Relaxed surfaces of Ba2AlNbO6 (Fm-3m)

Miller indices refer to the conventional cell with roughly a = 8.0 Å. A slab's termination, or an adsorbate's site, needn't be the most stable one. Unless it was free, the lattice is the bulk crystal's, which may come from another functional.

A (210) slab (12 Al, 24 Ba, 12 Nb and 72 O atoms), relaxed in r2SCAN with the first 60 atoms held:
120
Lattice="9.7682 0 0 -3.2561 14.5615 0 0 0 27.4182" pbc="T T F"
O 4.062 0.346 11.484
O 8.946 0.368 11.502
Nb 4.884 2.184 11.484
O 0.822 4.001 11.467
O 5.706 4.022 11.484
Al 6.512 5.825 11.484
O 2.434 7.648 11.502
O 7.318 7.627 11.484
Nb -1.628 9.465 11.484
O -0.806 11.303 11.484
O 4.078 11.282 11.467
Al 0 13.105 11.484
O 6.528 1.449 12.385
Ba 1.628 1.456 12.376
Ba 3.256 5.097 12.376
O 8.124 5.104 12.367
O 0.016 8.73 12.385
Ba 4.884 8.737 12.376
O 1.612 12.384 12.367
Ba 6.512 12.377 12.376
Al 8.14 0.728 13.268
O 8.946 2.531 13.268
O 4.062 2.552 13.285
Nb 0 4.368 13.268
O 0.822 6.206 13.268
O 5.706 6.185 13.25
Al 1.628 8.009 13.268
O 2.434 9.811 13.268
O 7.318 9.833 13.285
Nb 3.256 11.649 13.268
O -0.806 13.466 13.25
O 4.078 13.487 13.268
Ba 4.884 0 14.159
O 9.752 0.007 14.151
O 1.644 3.633 14.168
Ba 6.512 3.64 14.159
Ba -1.628 7.281 14.159
O 3.24 7.288 14.151
Ba 0 10.921 14.159
O 4.9 10.914 14.168
O 7.334 1.089 15.034
O 0.822 8.369 15.034
O 2.45 1.11 15.051
Al 3.256 2.912 15.051
O -0.822 4.736 15.068
O 4.062 4.715 15.051
Nb 4.884 6.553 15.051
O 5.706 8.391 15.051
Al 6.512 10.193 15.051
O -2.45 11.996 15.051
O 2.434 12.017 15.068
Nb -1.628 13.833 15.051
Ba 0 2.184 15.943
O 4.868 2.191 15.934
Ba 1.628 5.825 15.943
O -1.644 9.472 15.934
Ba 3.256 9.465 15.943
Ba 4.884 13.105 15.943
O 6.528 5.818 15.951
O 0.016 13.098 15.951
O 4.282 6.881 8.047
O -2.232 14.165 8.042
Ba 3.364 0.517 8.877
O 8.205 0.705 8.857
Ba 4.914 4.489 8.891
Ba 6.618 7.803 8.879
O 1.693 7.984 8.856
Ba -1.6 11.77 8.891
Nb 0.037 0.179 9.495
O 0.885 2.058 9.539
O 2.294 5.163 9.465
Nb 3.291 7.459 9.496
O 4.141 9.333 9.542
O 5.55 12.44 9.458
O 5.565 1.896 9.711
O -0.947 9.172 9.711
O 0.733 12.772 9.749
O 7.246 5.492 9.751
Al 1.742 3.588 10.007
Al 4.997 10.868 10.009
O 3.245 2.878 10.549
Ba 8.048 2.935 10.474
Ba 0.052 6.61 10.469
Ba 1.536 10.223 10.481
O 6.5 10.152 10.546
Ba 3.312 13.885 10.477
O 4.89 6.557 10.646
O -1.621 13.843 10.636
Al 8.225 5.083 16.665
Al 1.711 12.306 16.686
O 5.655 10.461 16.819
O -2.528 14.235 16.768
O 7.354 3.447 16.896
O -0.958 6.821 16.872
O 4.112 6.864 16.892
O 0.749 10.671 16.874
O 2.372 14.136 16.913
Nb 6.494 1.35 17.02
O 2.478 3.378 17.031
Nb -0.028 8.833 16.952
O 1.615 7.952 17.608
Ba 5.068 4.271 17.72
O 3.102 11.605 17.718
O 8.234 0.738 17.789
O -0.051 4.462 17.83
Ba 6.639 8.069 17.893
Ba 3.132 0.79 18.104
Al 3.115 7.441 18.298
Ba -1.588 11.654 18.4
Al 6.338 14.26 18.39
O 5.584 1.888 18.505
O -0.882 9.118 18.538
Nb 4.817 10.847 18.483
O 5.562 12.657 18.492
Nb 1.649 4.189 18.572
O 4.011 8.915 18.664
O 2.743 5.763 18.923
O -1.989 14.202 19.31
O 6.167 10.283 19.558
O 1.821 2.909 19.745
